Relaxed structures: R-3m TlBiS2(0001) on Pnma Cs2S(101)

10 cells of TlBiS2(0001) on 2 of Cs2S(101), with [1-540] along [010]; the film is strained by +2.3% and −3.5% in the plane and +0.8% along its normal. The learned potential PET-MAD placed the film on the substrate, for up to three pairs of terminations. DFT then relaxed up to 6 Å on each side of the interface, with the rest of the substrate held and the rest of the film rigid, and the same atoms of each slab alone.

The interface (30 Bi, 48 Cs, 84 S and 30 Tl atoms), relaxed in r2SCAN+rVV10:
192
Lattice="-10.7079 0 0 -5.354 -13.4236 0 0 0 56" pbc="T T F"
Cs -12.057 -5.449 6.586
Cs -6.703 -5.449 6.586
Cs -9.369 -0.565 7.964
Cs -4.015 -0.565 7.964
S -6.693 -2.561 8.107
S -1.339 -2.561 8.107
Cs -12.056 -10.486 8.93
Cs -6.702 -10.486 8.93
S -12.045 -7.177 9.313
S -6.691 -7.177 9.313
Cs -9.37 -4.447 9.374
Cs -4.016 -4.447 9.374
S -14.731 -11.668 10.885
S -9.377 -11.668 10.885
Cs -6.69 -1.135 11.179
Cs -1.336 -1.135 11.179
Cs -9.369 -8.129 11.324
Cs -4.015 -8.129 11.324
Cs -12.042 -5.181 12.06
Cs -6.688 -5.181 12.06
S -9.369 -3.132 12.522
S -4.016 -3.132 12.522
Cs -12.046 -10.74 12.989
Cs -6.693 -10.74 12.989
Cs -9.369 -0.078 13.98
Cs -4.016 -0.078 13.98
S -12.046 -7.686 14.447
S -6.692 -7.686 14.447
Cs -9.369 -5.613 14.937
Cs -4.016 -5.613 14.937
Cs -6.692 -2.645 15.449
Cs -1.339 -2.645 15.449
Cs -9.369 -9.633 15.79
Cs -4.016 -9.633 15.79
S -12.046 -12.598 15.91
S -6.693 -12.598 15.91
S -9.369 -3.563 17.63
S -4.016 -3.563 17.63
Cs -12.046 -6.527 17.75
Cs -6.692 -6.527 17.75
Cs -9.369 -0.092 18.09
Cs -4.016 -0.092 18.09
Cs -12.046 -10.548 18.602
Cs -6.692 -10.548 18.602
S -9.369 -8.475 19.093
S -4.016 -8.475 19.093
Cs -6.692 -2.66 19.56
Cs -1.339 -2.66 19.56
Cs -9.369 -5.421 20.551
Cs -4.016 -5.421 20.551
S -12.065 -13.052 20.848
S -6.728 -13.039 20.902
Cs -9.413 -10.935 21.322
Cs -14.751 -11.056 21.674
Cs -6.754 -8.034 22.021
Cs -3.991 -1.847 22.321
Cs -9.315 -1.631 22.359
Cs -12.162 -7.962 22.5
S -6.704 -4.585 22.492
S -12.031 -4.447 22.749
Cs -11.68 -12.252 23.977
Cs -7.035 -11.757 24.058
S -9.425 -9.171 24.33
S -4.352 -8.804 24.368
Cs -9.262 -5.769 24.468
Cs -4.218 -5.261 24.84
S -14.874 -12.994 25.123
S -3.863 -0.721 25.448
Cs -11.589 -2.496 25.625
Tl -13.868 -10.361 26.159
Cs -6.776 -8.698 26.836
Cs -9.903 -11.281 27.103
Cs -7.458 -1.102 27.068
Tl -6.021 -12.684 27.548
Tl -10.738 -7.531 27.695
Tl -3.96 -2.179 27.718
Tl -7.404 -4.884 27.864
S -1.657 -1.523 29.438
S -14.63 -12.432 29.508
S -8.278 -7.04 29.503
S -11.979 -5.66 29.509
S -5.177 -4.541 29.524
S -8.8 -3.062 29.497
S -7.676 -10.941 29.61
S -11.415 -9.61 29.582
S -4.514 -8.349 29.572
S -5.445 -0.272 29.554
Bi -8.538 -13.217 31.07
Bi -12.322 -11.902 31.103
Bi -5.353 -10.477 31.11
Bi -12.909 -7.842 31.077
Bi -5.905 -6.55 31.138
Bi -9.748 -5.183 31.105
Bi -2.694 -3.81 31.069
Bi -6.477 -2.548 31.127
Bi -10.185 -1.061 31.076
Bi -9.153 -9.231 31.203
S -3.623 -5.926 32.639
S -11.231 -3.381 32.621
S -4.144 -2.026 32.645
S -6.234 -12.794 32.708
S -10.041 -11.432 32.678
S -13.736 -10.059 32.696
S -10.61 -7.351 32.743
S -7.396 -4.627 32.725
S -7.823 -0.636 32.666
S -6.83 -8.819 32.783
Tl -14.71 -12.206 34.811
Tl -7.75 -10.863 34.811
Tl -11.497 -9.521 34.811
Tl -4.537 -8.179 34.811
Tl -8.285 -6.836 34.811
Tl -12.033 -5.494 34.811
Tl -5.073 -4.152 34.811
Tl -8.82 -2.809 34.811
Tl -1.86 -1.467 34.811
Tl -5.608 -0.124 34.811
S -8.632 -13.125 36.933
S -12.38 -11.782 36.933
S -5.419 -10.44 36.933
S -9.167 -9.098 36.933
S -12.915 -7.755 36.933
S -5.955 -6.413 36.933
S -9.703 -5.071 36.933
S -2.742 -3.728 36.933
S -6.49 -2.386 36.933
S -10.238 -1.044 36.933
Bi -6.322 -12.652 38.516
Bi -10.069 -11.31 38.516
Bi -13.817 -9.967 38.516
Bi -6.857 -8.625 38.516
Bi -10.605 -7.283 38.516
Bi -3.645 -5.94 38.516
Bi -7.393 -4.598 38.516
Bi -11.14 -3.256 38.516
Bi -4.18 -1.913 38.516
Bi -7.928 -0.571 38.516
S -14.719 -12.179 40.099
S -7.759 -10.837 40.099
S -11.507 -9.494 40.099
S -4.547 -8.152 40.099
S -8.295 -6.81 40.099
S -12.042 -5.467 40.099
S -5.082 -4.125 40.099
S -8.83 -2.783 40.099
S -1.87 -1.44 40.099
S -5.618 -0.098 40.099
Tl -8.642 -13.101 42.218
Tl -12.39 -11.758 42.218
Tl -5.43 -10.416 42.218
Tl -9.177 -9.074 42.218
Tl -12.925 -7.731 42.218
Tl -5.965 -6.389 42.218
Tl -9.713 -5.046 42.218
Tl -2.753 -3.704 42.218
Tl -6.5 -2.362 42.218
Tl -10.248 -1.019 42.218
S -6.377 -12.512 44.324
S -13.873 -9.828 44.324
S -10.661 -7.143 44.324
S -7.448 -4.458 44.324
S -4.236 -1.774 44.324
S -10.072 -11.264 44.356
S -6.86 -8.58 44.356
S -3.647 -5.895 44.356
S -11.143 -3.21 44.356
S -7.931 -0.525 44.356
Bi -14.744 -12.09 45.936
Bi -7.789 -10.739 45.907
Bi -11.532 -9.406 45.936
Bi -4.577 -8.054 45.907
Bi -8.319 -6.721 45.936
Bi -12.072 -5.369 45.907
Bi -5.107 -4.036 45.936
Bi -8.86 -2.685 45.907
Bi -1.895 -1.352 45.936
Bi -5.648 0 45.907
S -8.68 -12.972 47.523
S -12.458 -11.545 47.476
S -5.468 -10.288 47.523
S -9.245 -8.861 47.476
S -12.963 -7.603 47.523
S -6.033 -6.176 47.476
S -9.751 -4.918 47.523
S -2.82 -3.491 47.476
S -6.539 -2.233 47.523
S -10.316 -0.806 47.476
Tl -6.352 -12.508 49.356
Tl -13.848 -9.823 49.356
Tl -10.636 -7.138 49.356
Tl -7.423 -4.454 49.356
Tl -4.211 -1.769 49.356

The strained slab of R-3m TlBiS2(0001) alone (30 Bi, 60 S and 30 Tl atoms), relaxed in r2SCAN+rVV10:
120
Lattice="-10.7079 0 0 -5.354 -13.4236 0 0 0 35.84" pbc="T T F"
Tl -6.297 -12.83 7.139
Tl -13.792 -10.146 7.139
Tl -10.58 -7.461 7.139
Tl -7.368 -4.776 7.139
Tl -4.155 -2.091 7.139
S -14.677 -12.368 8.896
S -11.465 -9.683 8.896
S -8.253 -6.999 8.896
S -5.04 -4.314 8.896
S -1.828 -1.629 8.896
S -7.709 -11.088 8.956
S -4.496 -8.403 8.956
S -11.992 -5.718 8.956
S -8.78 -3.034 8.957
S -5.567 -0.349 8.957
Bi -8.627 -13.234 10.481
Bi -12.37 -11.899 10.539
Bi -5.414 -10.549 10.481
Bi -9.158 -9.214 10.539
Bi -12.91 -7.865 10.481
Bi -5.945 -6.529 10.539
Bi -9.698 -5.18 10.481
Bi -2.733 -3.845 10.539
Bi -6.485 -2.495 10.481
Bi -10.229 -1.16 10.539
S -6.299 -12.795 12.107
S -10.069 -11.391 12.072
S -13.795 -10.11 12.107
S -6.857 -8.707 12.072
S -10.583 -7.425 12.107
S -3.644 -6.022 12.072
S -7.37 -4.741 12.107
S -11.14 -3.337 12.072
S -4.158 -2.056 12.107
S -7.928 -0.652 12.072
Tl -14.725 -12.228 14.215
Tl -7.764 -10.886 14.215
Tl -11.512 -9.543 14.215
Tl -4.552 -8.201 14.215
Tl -8.3 -6.859 14.215
Tl -12.048 -5.516 14.215
Tl -5.087 -4.174 14.215
Tl -8.835 -2.832 14.215
Tl -1.875 -1.489 14.215
Tl -5.623 -0.147 14.215
S -8.647 -13.147 16.337
S -12.394 -11.805 16.337
S -5.434 -10.462 16.337
S -9.182 -9.12 16.337
S -12.93 -7.778 16.337
S -5.97 -6.435 16.337
S -9.717 -5.093 16.337
S -2.757 -3.751 16.337
S -6.505 -2.408 16.337
S -10.253 -1.066 16.337
Bi -6.337 -12.674 17.92
Bi -10.084 -11.332 17.92
Bi -13.832 -9.99 17.92
Bi -6.872 -8.647 17.92
Bi -10.62 -7.305 17.92
Bi -3.66 -5.963 17.92
Bi -7.407 -4.62 17.92
Bi -11.155 -3.278 17.92
Bi -4.195 -1.935 17.92
Bi -7.943 -0.593 17.92
S -14.734 -12.201 19.503
S -7.774 -10.859 19.503
S -11.522 -9.517 19.503
S -4.562 -8.174 19.503
S -8.309 -6.832 19.503
S -12.057 -5.49 19.503
S -5.097 -4.147 19.503
S -8.845 -2.805 19.503
S -1.885 -1.462 19.503
S -5.632 -0.12 19.503
Tl -8.657 -13.123 21.622
Tl -12.405 -11.781 21.622
Tl -5.444 -10.438 21.622
Tl -9.192 -9.096 21.622
Tl -12.94 -7.753 21.622
Tl -5.98 -6.411 21.622
Tl -9.728 -5.069 21.622
Tl -2.767 -3.726 21.622
Tl -6.515 -2.384 21.622
Tl -10.263 -1.042 21.622
S -6.392 -12.535 23.728
S -13.888 -9.85 23.728
S -10.675 -7.165 23.728
S -7.463 -4.481 23.728
S -4.251 -1.796 23.728
S -10.087 -11.287 23.76
S -6.875 -8.602 23.76
S -3.662 -5.917 23.76
S -11.158 -3.232 23.76
S -7.945 -0.548 23.76
Bi -14.759 -12.113 25.34
Bi -7.804 -10.761 25.311
Bi -11.547 -9.428 25.34
Bi -4.592 -8.076 25.311
Bi -8.334 -6.743 25.34
Bi -12.087 -5.392 25.311
Bi -5.122 -4.059 25.34
Bi -8.875 -2.707 25.311
Bi -1.909 -1.374 25.34
Bi -5.662 -0.022 25.311
S -8.695 -12.995 26.927
S -12.472 -11.568 26.88
S -5.483 -10.31 26.927
S -9.26 -8.883 26.88
S -12.978 -7.625 26.927
S -6.048 -6.198 26.88
S -9.766 -4.941 26.927
S -2.835 -3.513 26.88
S -6.553 -2.256 26.927
S -10.331 -0.829 26.88
Tl -6.367 -12.53 28.76
Tl -13.863 -9.845 28.76
Tl -10.65 -7.16 28.76
Tl -7.438 -4.476 28.76
Tl -4.226 -1.791 28.76

The interface (30 Bi, 48 Cs, 84 S and 30 Tl atoms), relaxed in r2SCAN+rVV10:
192
Lattice="-10.7079 0 0 -5.354 -13.4236 0 0 0 57.6" pbc="T T F"
Cs -12.079 -6.006 6.712
Cs -6.725 -6.006 6.712
S -9.403 -6.678 8.595
S -4.049 -6.678 8.595
Cs -12.045 -9.488 8.9
Cs -6.691 -9.488 8.9
Cs -6.693 -0.129 9.64
Cs -1.339 -0.129 9.64
S -14.734 -11.366 10.256
S -9.38 -11.366 10.256
Cs -12.054 -5.282 10.657
Cs -6.7 -5.282 10.657
Cs -9.368 -8.244 11.687
Cs -4.014 -8.244 11.687
S -6.695 -2.351 12.252
S -1.341 -2.351 12.252
Cs -9.37 -0.348 12.666
Cs -4.016 -0.348 12.666
Cs -12.043 -10.802 13.181
Cs -6.689 -10.802 13.181
Cs -9.369 -4.29 13.494
Cs -4.016 -4.29 13.494
S -12.046 -7.255 13.615
S -6.692 -7.255 13.615
S -14.723 -11.643 15.334
S -9.369 -11.643 15.334
Cs -6.693 -1.184 15.455
Cs -1.339 -1.184 15.455
Cs -9.369 -8.173 15.795
Cs -4.016 -8.173 15.795
Cs -12.046 -5.205 16.307
Cs -6.693 -5.205 16.307
S -9.369 -3.132 16.798
S -4.016 -3.132 16.798
Cs -12.046 -10.74 17.264
Cs -6.693 -10.74 17.264
Cs -9.369 -0.078 18.256
Cs -4.016 -0.078 18.256
S -12.046 -7.686 18.722
S -6.692 -7.686 18.722
Cs -9.369 -5.613 19.213
Cs -4.016 -5.613 19.213
Cs -6.692 -2.645 19.725
Cs -1.339 -2.645 19.725
Cs -9.369 -9.633 20.065
Cs -4.016 -9.633 20.065
S -12.046 -12.598 20.186
S -6.693 -12.598 20.186
S -9.369 -3.563 21.905
S -4.016 -3.563 21.905
Cs -6.737 -6.548 22.006
Cs -12.099 -6.577 22.052
Cs -9.307 -13.412 22.277
Cs -14.838 -13.325 22.376
Cs -6.757 -10.423 22.855
Cs -12.015 -10.525 23.007
S -4.026 -8.592 23.321
S -9.408 -8.445 23.33
Cs -1.212 -2.579 23.728
Cs -6.84 -2.367 23.696
Cs -4.195 -5.66 24.804
Cs -9.423 -5.466 24.793
S -6.814 -12.926 25.129
S -11.869 -12.764 25.614
Cs -3.96 -1.509 25.937
Cs -14.873 -10.975 25.994
Cs -9.204 -10.63 26.082
S -12.228 -4.42 26.631
S -6.803 -4.124 26.655
Cs -7.783 -1.198 28.128
Cs -11.583 -7.149 28.405
Tl -11.219 -2.716 28.352
Tl -8.084 -5.451 28.527
Cs -4.219 -4.198 28.686
Tl -9.018 -13.347 29.236
Tl -12.276 -10.928 29.169
Tl -4.962 -8.296 29.244
S -5.773 -6.076 30.938
S -8.914 -3.368 30.898
S -5.232 -1.845 30.918
S -13.731 -12.625 30.956
S -10.021 -11.304 30.956
S -6.285 -10.001 31.013
S -13.277 -8.659 30.963
S -1.893 -4.689 30.984
S -1.495 -0.537 30.979
S -9.506 -7.392 31.094
Bi -11.49 -13.16 32.529
Bi -10.353 -5.163 32.486
Bi -6.69 -3.782 32.508
Bi -2.888 -2.454 32.514
Bi -9.845 -1.183 32.467
Bi -7.661 -11.918 32.618
Bi -14.682 -10.502 32.576
Bi -7.188 -7.852 32.578
Bi -3.421 -6.439 32.582
Bi -10.902 -9.119 32.654
S -5.398 -12.389 34.101
S -8.019 -5.564 34.145
S -4.318 -4.262 34.114
S -11.293 -2.869 34.078
S -7.578 -1.623 34.051
S -3.785 -0.285 34.128
S -12.41 -11.021 34.209
S -8.668 -9.637 34.193
S -4.853 -8.302 34.172
S -11.846 -6.95 34.151
Tl -13.827 -12.877 36.26
Tl -10.079 -11.534 36.26
Tl -6.332 -10.192 36.26
Tl -13.292 -8.849 36.26
Tl -9.544 -7.507 36.26
Tl -5.796 -6.165 36.26
Tl -2.049 -4.822 36.26
Tl -9.009 -3.48 36.26
Tl -5.261 -2.138 36.26
Tl -1.513 -0.795 36.26
S -11.497 -13.3 38.382
S -7.749 -11.957 38.382
S -14.71 -10.615 38.382
S -10.962 -9.273 38.382
S -7.214 -7.931 38.382
S -3.466 -6.588 38.382
S -10.426 -5.246 38.382
S -6.678 -3.903 38.382
S -2.931 -2.561 38.382
S -9.891 -1.219 38.382
Bi -5.439 -12.43 39.965
Bi -12.399 -11.088 39.965
Bi -8.652 -9.745 39.965
Bi -4.904 -8.403 39.965
Bi -11.864 -7.061 39.965
Bi -8.116 -5.718 39.965
Bi -4.369 -4.376 39.965
Bi -11.329 -3.034 39.965
Bi -7.581 -1.691 39.965
Bi -3.833 -0.349 39.965
S -13.837 -12.903 41.548
S -10.089 -11.561 41.548
S -6.341 -10.219 41.548
S -13.302 -8.876 41.548
S -9.554 -7.534 41.548
S -5.806 -6.191 41.548
S -2.058 -4.849 41.548
S -9.018 -3.507 41.548
S -5.271 -2.164 41.548
S -1.523 -0.822 41.548
Tl -11.507 -13.324 43.667
Tl -7.76 -11.982 43.667
Tl -14.72 -10.639 43.667
Tl -10.972 -9.297 43.667
Tl -7.224 -7.955 43.667
Tl -3.476 -6.612 43.667
Tl -10.437 -5.27 43.667
Tl -6.689 -3.927 43.667
Tl -2.941 -2.585 43.667
Tl -9.901 -1.243 43.667
S -5.442 -12.476 45.805
S -12.455 -11.227 45.773
S -8.654 -9.791 45.805
S -4.96 -8.543 45.773
S -11.867 -7.106 45.805
S -8.172 -5.858 45.773
S -4.371 -4.421 45.805
S -11.384 -3.173 45.773
S -7.583 -1.737 45.805
S -3.889 -0.488 45.773
Bi -13.867 -13.001 47.355
Bi -10.114 -11.649 47.385
Bi -6.371 -10.316 47.355
Bi -13.326 -8.965 47.385
Bi -9.584 -7.632 47.355
Bi -5.831 -6.28 47.385
Bi -2.088 -4.947 47.355
Bi -9.043 -3.595 47.385
Bi -5.301 -2.262 47.355
Bi -1.548 -0.911 47.385
S -7.827 -12.194 48.925
S -11.04 -9.51 48.925
S -3.544 -6.825 48.925
S -6.756 -4.14 48.925
S -9.969 -1.456 48.925
S -14.758 -10.768 48.972
S -7.262 -8.083 48.972
S -10.475 -5.398 48.972
S -2.979 -2.713 48.972
S -6.192 -0.029 48.972
Tl -12.43 -11.232 50.805
Tl -4.934 -8.547 50.805
Tl -8.147 -5.863 50.805
Tl -11.359 -3.178 50.805
Tl -3.864 -0.493 50.805
